Relaxed surfaces of Cu6Sn5 (C2/m)

Miller indices refer to the conventional cell with roughly a = 21.4 Å, b = 4.2 Å, c = 8.9 Å, beta = 104.9°. A slab's termination, or an adsorbate's site, needn't be the most stable one. Unless it was free, the lattice is the bulk crystal's, which may come from another functional.

A (110) slab with H added as an adsorbate (Cu48HSn40), relaxed in r2SCAN with the first 51 atoms held:
89
Lattice="10.9919 0 0 4.6068 17.2096 0 0 0 22.5467" pbc="T T F"
Sn 3.663 8.193 6.027
Sn 5.994 16.861 6.028
Sn 5.305 11.003 6.188
Sn 2.969 2.556 6.458
Cu 3.06 5.243 6.633
Cu 5.43 13.8 6.625
Cu 5.327 6.245 6.944
Cu 7.676 14.873 6.911
Sn 5.685 1.137 6.996
Sn 7.943 9.693 6.965
Cu 7.683 7.089 7.216
Sn 7.288 4.492 7.338
Sn 9.637 13.095 7.292
Cu 10.067 15.697 7.32
Cu 10.042 8.061 7.488
Cu 10.357 10.606 7.481
Cu 12.348 16.722 7.54
Cu 8.167 2.077 7.566
Cu 10.194 0.3 7.711
Cu 12.48 8.774 7.713
Sn 14.153 14.815 7.745
Sn 12.755 11.471 7.795
Sn 10.617 3.049 7.943
Sn 11.827 6.043 7.872
Cu 4.189 12.353 8.239
Cu 1.546 1.2 8.341
Cu 3.843 9.763 8.283
Cu 3.353 7.013 8.414
Cu 5.678 15.641 8.355
Sn 4.375 4.533 8.78
Sn 5.857 8.031 8.835
Sn 6.789 13.166 8.78
Sn 8.155 16.654 8.791
Cu 6.17 10.631 8.866
Cu 3.908 2.005 8.953
Cu 6.337 2.732 9.312
Sn 9.012 6.437 9.338
Cu 8.64 11.307 9.268
Sn 11.363 14.988 9.511
Sn 10.657 9.304 9.738
Sn 8.374 0.756 9.773
Cu 10.928 12.238 9.764
Cu 8.619 3.662 9.852
Cu 13.265 13.178 9.903
Cu 10.899 4.681 10.144
Cu 4.553 14.197 10.194
Cu 2.244 5.622 10.282
Sn 2.515 8.555 10.308
Sn 4.798 17.104 10.274
Sn 1.808 2.871 10.536
Sn 4.16 11.423 10.709
Cu 6.835 15.133 10.737
Cu 4.538 6.544 10.787
Cu 9.242 15.893 11.105
Sn 6.393 4.664 11.2
Cu 7.002 7.22 11.188
Sn 7.32 9.826 11.211
Sn 5.049 1.256 11.3
Sn 8.814 13.344 11.257
Cu 9.825 10.855 11.624
Cu 11.621 16.609 11.641
Cu 7.529 2.207 11.733
Cu 9.338 8.105 11.744
Cu 8.957 5.498 11.836
Sn 13.567 14.797 12.105
Sn 11.403 6.381 12.239
Sn 12.342 11.814 12.188
Cu 9.366 0.342 12.319
Cu 11.691 9.083 12.34
Sn 9.978 3.076 12.356
Cu 0.816 1.165 12.499
Cu 5.01 15.801 12.491
Cu 2.808 7.259 12.576
Cu 3.135 9.8 12.556
Cu 3.111 2.173 12.748
Sn 3.53 4.754 12.697
Sn 5.886 13.37 12.682
Cu 5.495 10.772 12.823
Sn 5.228 8.169 13.072
Cu 7.851 11.62 13.093
Sn 7.483 16.74 13.052
Cu 5.544 2.976 13.259
Cu 10.115 12.618 13.408
Cu 7.654 4.213 13.501
Sn 10.172 15.288 13.586
Sn 7.92 6.949 13.859
Sn 7.187 0.78 14.005
Sn 9.549 9.698 14.02
H 6.361 3.79 14.419

A (110) slab with H added as an adsorbate (Cu48HSn40), relaxed in r2SCAN with the first 51 atoms held:
89
Lattice="10.9919 0 0 4.6068 17.2096 0 0 0 22.5467" pbc="T T F"
Sn 3.663 8.193 6.027
Sn 5.994 16.861 6.028
Sn 5.305 11.003 6.188
Sn 2.969 2.556 6.458
Cu 3.06 5.243 6.633
Cu 5.43 13.8 6.625
Cu 5.327 6.245 6.944
Cu 7.676 14.873 6.911
Sn 5.685 1.137 6.996
Sn 7.943 9.693 6.965
Cu 7.683 7.089 7.216
Sn 7.288 4.492 7.338
Sn 9.637 13.095 7.292
Cu 10.067 15.697 7.32
Cu 10.042 8.061 7.488
Cu 10.357 10.606 7.481
Cu 12.348 16.722 7.54
Cu 8.167 2.077 7.566
Cu 10.194 0.3 7.711
Cu 12.48 8.774 7.713
Sn 14.153 14.815 7.745
Sn 12.755 11.471 7.795
Sn 10.617 3.049 7.943
Sn 11.827 6.043 7.872
Cu 4.189 12.353 8.239
Cu 1.546 1.2 8.341
Cu 3.843 9.763 8.283
Cu 3.353 7.013 8.414
Cu 5.678 15.641 8.355
Sn 4.375 4.533 8.78
Sn 5.857 8.031 8.835
Sn 6.789 13.166 8.78
Sn 8.155 16.654 8.791
Cu 6.17 10.631 8.866
Cu 3.908 2.005 8.953
Cu 6.337 2.732 9.312
Sn 9.012 6.437 9.338
Cu 8.64 11.307 9.268
Sn 11.363 14.988 9.511
Sn 10.657 9.304 9.738
Sn 8.374 0.756 9.773
Cu 10.928 12.238 9.764
Cu 8.619 3.662 9.852
Cu 13.265 13.178 9.903
Cu 10.899 4.681 10.144
Cu 4.553 14.197 10.194
Cu 2.244 5.622 10.282
Sn 2.515 8.555 10.308
Sn 4.798 17.104 10.274
Sn 1.808 2.871 10.536
Sn 4.16 11.423 10.709
Cu 4.53 6.546 10.782
Cu 6.814 15.139 10.771
Cu 9.28 15.846 11.083
Sn 5.04 1.202 11.25
Cu 6.991 7.229 11.191
Sn 7.307 9.828 11.212
Sn 6.392 4.683 11.257
Sn 8.784 13.325 11.27
Cu 9.817 10.844 11.627
Cu 7.538 2.197 11.729
Cu 11.645 16.656 11.723
Cu 8.962 5.538 11.804
Cu 9.323 8.107 11.763
Sn 13.526 14.754 12.049
Sn 12.336 11.807 12.193
Sn 10.031 3.11 12.287
Sn 11.402 6.388 12.253
Cu 11.681 9.085 12.345
Cu 9.33 0.367 12.427
Cu 4.985 15.798 12.546
Cu 0.803 1.127 12.584
Cu 2.806 7.26 12.57
Cu 3.126 9.799 12.555
Cu 3.102 2.152 12.716
Sn 3.523 4.763 12.729
Sn 5.865 13.365 12.722
Cu 5.484 10.769 12.832
Sn 7.55 16.724 13.018
Cu 5.486 2.999 13.127
Sn 5.223 8.167 13.08
Cu 7.839 11.615 13.107
Cu 7.744 4.069 13.419
Cu 10.111 12.603 13.412
H 15.309 17.191 13.366
Sn 10.213 15.28 13.593
Sn 7.862 6.86 13.872
Sn 7.061 1.006 14.044
Sn 9.501 9.675 14.022

A (110) slab with H added as an adsorbate (Cu48HSn40), relaxed in r2SCAN with the first 51 atoms held:
89
Lattice="10.9919 0 0 4.6068 17.2096 0 0 0 22.5467" pbc="T T F"
Sn 3.663 8.193 6.027
Sn 5.994 16.861 6.028
Sn 5.305 11.003 6.188
Sn 2.969 2.556 6.458
Cu 3.06 5.243 6.633
Cu 5.43 13.8 6.625
Cu 5.327 6.245 6.944
Cu 7.676 14.873 6.911
Sn 5.685 1.137 6.996
Sn 7.943 9.693 6.965
Cu 7.683 7.089 7.216
Sn 7.288 4.492 7.338
Sn 9.637 13.095 7.292
Cu 10.067 15.697 7.32
Cu 10.042 8.061 7.488
Cu 10.357 10.606 7.481
Cu 12.348 16.722 7.54
Cu 8.167 2.077 7.566
Cu 10.194 0.3 7.711
Cu 12.48 8.774 7.713
Sn 14.153 14.815 7.745
Sn 12.755 11.471 7.795
Sn 10.617 3.049 7.943
Sn 11.827 6.043 7.872
Cu 4.189 12.353 8.239
Cu 1.546 1.2 8.341
Cu 3.843 9.763 8.283
Cu 3.353 7.013 8.414
Cu 5.678 15.641 8.355
Sn 4.375 4.533 8.78
Sn 5.857 8.031 8.835
Sn 6.789 13.166 8.78
Sn 8.155 16.654 8.791
Cu 6.17 10.631 8.866
Cu 3.908 2.005 8.953
Cu 6.337 2.732 9.312
Sn 9.012 6.437 9.338
Cu 8.64 11.307 9.268
Sn 11.363 14.988 9.511
Sn 10.657 9.304 9.738
Sn 8.374 0.756 9.773
Cu 10.928 12.238 9.764
Cu 8.619 3.662 9.852
Cu 13.265 13.178 9.903
Cu 10.899 4.681 10.144
Cu 4.553 14.197 10.194
Cu 2.244 5.622 10.282
Sn 2.515 8.555 10.308
Sn 4.798 17.104 10.274
Sn 1.808 2.871 10.536
Sn 4.16 11.423 10.709
Cu 6.841 15.114 10.735
Cu 4.534 6.552 10.779
Sn 7.307 9.837 11.144
Cu 9.254 15.822 11.103
Cu 7.017 7.227 11.18
Sn 5.012 1.183 11.251
Sn 6.386 4.687 11.265
Sn 8.801 13.279 11.288
Cu 7.493 2.211 11.685
Cu 9.821 10.795 11.688
Cu 11.62 16.655 11.704
Cu 8.964 5.551 11.814
Cu 9.312 8.173 11.877
Sn 13.547 14.816 12.097
Sn 11.395 6.396 12.22
Sn 12.348 11.821 12.172
Cu 9.36 0.363 12.336
Sn 10.009 3.067 12.305
Cu 11.717 9.089 12.285
Cu 0.82 1.145 12.505
Cu 4.998 15.799 12.488
Cu 2.797 7.252 12.567
Cu 3.144 9.795 12.564
Cu 3.108 2.153 12.721
Sn 3.526 4.759 12.731
Sn 5.842 13.369 12.669
Cu 5.501 10.748 12.831
Sn 7.486 16.716 13.046
Cu 5.497 2.976 13.129
Sn 5.22 8.135 13.052
Cu 7.822 11.624 13.143
Cu 7.747 4.062 13.415
Cu 10.148 12.59 13.428
Sn 10.214 15.273 13.584
Sn 7.856 6.855 13.889
Sn 7.194 1.01 14.02
Sn 9.528 9.746 14.192
H 7.585 10.489 14.225

A (110) slab with CO added as an adsorbate (CCu48OSn40), relaxed in r2SCAN with the first 51 atoms held:
90
Lattice="10.9919 0 0 4.6068 17.2096 0 0 0 22.5467" pbc="T T F"
Sn 3.663 8.193 6.027
Sn 5.994 16.861 6.028
Sn 5.305 11.003 6.188
Sn 2.969 2.556 6.458
Cu 3.06 5.243 6.633
Cu 5.43 13.8 6.625
Cu 5.327 6.245 6.944
Cu 7.676 14.873 6.911
Sn 5.685 1.137 6.996
Sn 7.943 9.693 6.965
Cu 7.683 7.089 7.216
Sn 7.288 4.492 7.338
Sn 9.637 13.095 7.292
Cu 10.067 15.697 7.32
Cu 10.042 8.061 7.488
Cu 10.357 10.606 7.481
Cu 12.348 16.722 7.54
Cu 8.167 2.077 7.566
Cu 10.194 0.3 7.711
Cu 12.48 8.774 7.713
Sn 14.153 14.815 7.745
Sn 12.755 11.471 7.795
Sn 10.617 3.049 7.943
Sn 11.827 6.043 7.872
Cu 4.189 12.353 8.239
Cu 1.546 1.2 8.341
Cu 3.843 9.763 8.283
Cu 3.353 7.013 8.414
Cu 5.678 15.641 8.355
Sn 4.375 4.533 8.78
Sn 5.857 8.031 8.835
Sn 6.789 13.166 8.78
Sn 8.155 16.654 8.791
Cu 6.17 10.631 8.866
Cu 3.908 2.005 8.953
Cu 6.337 2.732 9.312
Sn 9.012 6.437 9.338
Cu 8.64 11.307 9.268
Sn 11.363 14.988 9.511
Sn 10.657 9.304 9.738
Sn 8.374 0.756 9.773
Cu 10.928 12.238 9.764
Cu 8.619 3.662 9.852
Cu 13.265 13.178 9.903
Cu 10.899 4.681 10.144
Cu 4.553 14.197 10.194
Cu 2.244 5.622 10.282
Sn 2.515 8.555 10.308
Sn 4.798 17.104 10.274
Sn 1.808 2.871 10.536
Sn 4.16 11.423 10.709
Cu 6.835 15.117 10.734
Cu 4.554 6.507 10.786
Cu 9.249 15.848 11.093
Sn 5.036 1.194 11.232
Cu 6.998 7.234 11.158
Sn 7.308 9.831 11.207
Sn 8.803 13.319 11.267
Sn 6.446 4.677 11.383
Cu 9.818 10.849 11.617
Cu 7.52 2.21 11.737
Cu 9.331 8.119 11.742
Cu 11.622 16.608 11.651
Cu 8.968 5.512 11.84
Sn 13.562 14.797 12.106
Sn 11.397 6.387 12.249
Sn 12.341 11.819 12.187
Cu 9.355 0.348 12.335
Sn 10.023 3.049 12.273
Cu 11.688 9.085 12.338
Cu 0.828 1.133 12.503
Cu 5.007 15.787 12.484
Cu 2.811 7.242 12.555
Cu 3.128 9.8 12.555
Cu 3.119 2.146 12.712
Sn 3.54 4.745 12.737
Sn 5.881 13.365 12.696
Cu 5.486 10.772 12.829
Sn 7.493 16.715 13.037
Cu 5.507 2.942 13.137
Sn 5.218 8.17 13.061
Cu 7.841 11.61 13.103
Cu 10.115 12.588 13.421
Cu 7.82 4.037 13.608
Sn 10.194 15.259 13.578
Sn 7.891 6.97 13.832
Sn 7.12 0.834 13.984
Sn 9.564 9.719 14.023
C 8.133 3.836 15.409
O 8.324 3.775 16.529
